Relaxed surfaces of W3TeSe5 (Cm)

Miller indices refer to the conventional cell with roughly a = 5.8 Å, b = 10.0 Å, c = 14.1 Å, beta = 107.0°. A slab's termination, or an adsorbate's site, needn't be the most stable one. Unless it was free, the lattice is the bulk crystal's, which may come from another functional.

A (001) slab (10 Se, 2 Te and 6 W atoms), relaxed in r2SCAN+rVV10 with the first 6 atoms held:
18
Lattice="5.7806 0 0 2.8903 5.0095 0 0 0 25.0143" pbc="T T F"
Se 6.497 1.675 10.691
Se 3.607 3.335 10.691
Te 3.597 0 10.913
Te 0.006 0 14.101
Se 2.889 1.674 14.324
Se 5.78 3.335 14.324
Se 3.606 0 7.422
Se 6.493 1.668 7.367
Se 3.603 3.342 7.367
W 5.562 0 9.039
W 2.625 1.697 9.03
W 5.515 3.312 9.03
W 1.96 0 15.98
W 4.802 1.695 15.981
W 1.912 3.314 15.981
Se 0.002 0 17.592
Se 2.891 1.671 17.647
Se 5.781 3.339 17.647

A (010) slab (30 Se, 6 Te and 18 W atoms), relaxed in r2SCAN+rVV10:
54
Lattice="5.7806 0 0 1.6724 13.4667 0 0 0 28.1518" pbc="T T F"
Se 3.617 2.006 6.289
Se 1.231 4.883 6.343
Se 6.275 8.508 7.252
Se 4.435 11.872 7.253
W 4.106 0.328 7.749
W 1.801 6.561 7.774
Se 3.435 8.449 8.848
Te 0.251 1.86 8.893
Te 3.744 5.071 8.918
Se 1.611 11.948 8.871
W 5.571 7.09 9.228
W 3.751 13.328 9.218
Se 2.979 1.684 10.707
Se 0.715 5.277 10.719
W 2.569 6.964 10.732
W 6.507 13.463 10.725
Se 6.484 8.7 10.838
Se 4.636 11.73 10.852
Se 5.835 1.68 12.349
W 1.985 0.042 12.377
Se 3.575 5.286 12.357
W 5.498 6.931 12.374
Se 3.575 8.589 12.399
Se 1.735 11.848 12.4
W 4.924 0.054 14.076
Te 2.959 1.929 14.076
Te 0.679 5.043 14.076
W 2.657 6.915 14.076
Se 6.479 8.526 14.076
Se 4.639 11.91 14.076
W 1.985 0.042 15.775
Se 5.835 1.68 15.803
Se 3.575 5.286 15.794
W 5.498 6.931 15.778
Se 3.575 8.589 15.753
Se 1.735 11.848 15.752
Se 6.484 8.7 17.313
Se 4.636 11.73 17.3
Se 2.979 1.684 17.445
Se 0.715 5.277 17.433
W 2.569 6.964 17.42
W 6.507 13.463 17.427
W 5.571 7.09 18.923
W 3.751 13.328 18.934
Te 3.744 5.071 19.234
Te 0.251 1.86 19.259
Se 3.435 8.449 19.303
Se 1.611 11.948 19.281
W 4.106 0.328 20.403
W 1.801 6.561 20.378
Se 6.275 8.508 20.9
Se 4.435 11.872 20.899
Se 1.231 4.883 21.808
Se 3.617 2.006 21.863

A (001) slab (10 Se, 2 Te and 6 W atoms), relaxed in r2SCAN+rVV10 with the first 6 atoms held:
18
Lattice="5.7806 0 0 2.8903 5.0095 0 0 0 25.0181" pbc="T T F"
Se 0.003 0 10.861
Se 2.89 1.67 10.913
Se 5.78 3.339 10.913
Se 4.821 1.667 14.106
Se 1.931 3.342 14.106
Se 1.933 0 14.158
Te 0.001 0 7.364
Se 2.891 1.67 7.594
Se 5.782 3.339 7.594
W 1.957 0 9.246
W 4.804 1.694 9.247
W 1.914 3.316 9.247
W 3.887 0 15.773
W 6.735 1.695 15.771
W 3.844 3.315 15.771
Se 4.822 1.67 17.425
Se 1.932 3.339 17.425
Te 1.931 0 17.654

A (11-4) slab (40 Se, 8 Te and 24 W atoms), relaxed in r2SCAN+rVV10 with the first 30 atoms held:
72
Lattice="5.7835 0 0 -2.0649 21.2743 0 0 0 28.1128" pbc="T T F"
Se -0.977 14.703 11.594
Se 0 4.12 11.835
W 3.828 17.03 11.849
W 4.798 6.438 12.075
Te -0.974 19.532 12.221
Se -0.007 8.772 12.252
Te 2.886 2.684 12.721
Se 1.917 13.441 12.694
W 0.937 15.773 12.866
W 1.91 5.188 13.099
Se 1.91 18.095 13.11
Se 2.887 7.515 13.347
Se -0.97 12.116 13.709
Se -0.005 1.54 13.945
W 3.876 14.461 13.939
W 4.845 3.877 14.171
Se -0.972 16.799 14.169
Se -0.004 6.223 14.404
Se 1.918 10.826 14.764
Se 2.895 0.244 15.004
W 0.939 13.154 15.018
W 1.91 2.562 15.245
Se 2.887 4.896 15.421
Te 1.921 15.656 15.391
Se 4.811 9.565 15.863
Te 3.716 20.082 15.89
W 3.832 11.897 16.035
W 4.805 1.312 16.269
Se -0.979 14.219 16.279
Se -0.002 3.639 16.517
Se -0.847 19.954 7.327
Se 0.008 9.441 7.544
Se 2.438 12.422 7.482
Te 4.823 0.726 7.866
W 4.365 11.298 8.271
Se 1.955 18.487 8.429
Se 2.883 8.027 8.592
W 0.865 20.707 8.88
W 2.205 10.348 8.988
Te -0.01 6.562 9.533
Se -0.985 17.418 9.54
W 3.751 19.76 9.669
Se 1.202 0.821 9.935
W 4.785 9.027 9.968
Se 0.014 11.462 10.249
Se 1.924 15.973 10.541
Se 2.88 5.423 10.773
W 1.036 18.335 10.792
W 1.941 7.769 10.983
Se 1.938 20.69 11.146
Se 2.908 10.127 11.32
Se 1.94 8.203 16.788
Se 0.848 18.918 16.96
W 0.976 10.564 17.129
Se 1.913 12.911 17.342
W -0.051 21.271 17.317
Se 2.896 2.362 17.572
Se 4.821 6.864 17.86
W 3.814 9.302 18.143
Se 3.861 17.509 18.157
W 2.668 19.837 18.438
Se -0.006 0.909 18.576
Te -0.978 11.769 18.58
W 1.233 7.979 19.119
W -0.212 18.898 19.232
Se 1.913 10.299 19.521
Se 0.875 21.117 19.678
W 3.392 7.03 19.839
Te 1.681 17.593 20.231
Se 1.463 5.905 20.624
Se 4.82 8.886 20.566
Se 3.854 19.633 20.783

A (112) slab (40 Se, 8 Te and 24 W atoms), relaxed in r2SCAN+rVV10 with the first 30 atoms held:
72
Lattice="5.7835 0 0 -2.0471 19.1196 0 0 0 28.9327" pbc="T T F"
W 1.922 11.867 12.099
Se 2.903 14.206 12.072
Se -0.954 18.865 12.124
W 0.116 2.087 12.168
Se 1.099 4.419 12.157
Te 2.898 9.345 12.24
Te 3.992 5.753 13.168
W -0.967 13.016 13.237
Se 3.989 0.892 13.336
W 3.008 3.229 13.313
Se 0.007 10.681 13.251
Se 0.01 15.356 13.287
Se 2.907 11.869 14.43
W 1.968 14.217 14.43
Se 2.904 16.575 14.423
Se 1.094 2.075 14.51
W 0.163 4.432 14.507
Se 1.092 6.785 14.505
W -0.967 15.422 15.626
Se 0.014 17.76 15.599
Se 3.988 3.3 15.65
W 3.01 5.641 15.695
Se 3.993 7.973 15.684
Te 0.009 12.899 15.767
Te 1.103 9.307 16.694
W 0.119 6.783 16.84
Se 2.901 14.235 16.778
W 1.928 16.57 16.764
Se 2.905 18.91 16.813
Se 1.101 4.447 16.863
Te -0.513 6.416 6.581
Se 2.915 9.509 7.296
Se -0.817 18.627 7.423
W 1.504 7.551 7.705
Se 2.7 16.672 7.917
Se 0.027 10.722 8.5
Se 4.023 0.873 8.632
W -0.666 8.369 8.559
W 0.907 17.731 8.9
Te 1.078 2.094 9.623
Se 2.912 7.057 9.641
W 1.91 9.521 9.748
Se 2.907 11.832 9.767
W -1.977 18.665 9.763
Se -0.812 16.329 9.881
Se 0.024 8.246 10.902
W -0.933 10.646 10.889
Se 0.006 13.009 10.897
W 3.089 0.883 10.997
Se 3.989 3.242 10.974
Se 1.976 17.638 11.165
Se 2.11 1.014 17.767
W -0.88 17.772 17.939
Se 3.978 5.64 18.037
W 3.047 8.002 18.048
Se 3.993 10.402 18.037
Se 0.018 15.414 17.961
Se 5.1 2.319 19.046
Se 1.102 6.819 19.17
W 0.106 9.131 19.185
W 1.886 19.106 19.174
Se 1.115 11.59 19.296
Te 2.892 16.559 19.31
W 1.037 0.919 20.032
Se 0.055 17.778 20.305
Se 4.009 7.924 20.435
W 3.315 10.275 20.383
Se 2.832 1.983 21.009
W -0.298 11.097 21.232
Se 5.098 0.032 21.514
Se 1.111 9.138 21.639
Te 3.469 12.23 22.36
